Relaxed crystal structures

Ba3Sn2O5S2 (I4/mmm), relaxed in r2SCAN:
{"group": "I4/mmm", "cell": {"a": 4.275, "c": 23.706}, "sites": [["Ba", "2b", 0, 0, 0.5], ["Ba", "4e", 0, 0, 0.3314], ["Sn", "4e", 0, 0, 0.0857], ["O", "2a", 0, 0, 0], ["O", "8g", 0, 0.5, 0.0847], ["S", "4e", 0, 0, 0.1922]]}

Ba3In2S5I2 (I4/mmm), relaxed in r2SCAN:
{"group": "I4/mmm", "cell": {"a": 5.027, "c": 29.119}, "sites": [["Ba", "2b", 0, 0, 0.5], ["Ba", "4e", 0, 0, 0.3348], ["In", "4e", 0, 0, 0.0852], ["S", "2a", 0, 0, 0], ["S", "8g", 0, 0.5, 0.0978], ["I", "4e", 0, 0, 0.2077]]}
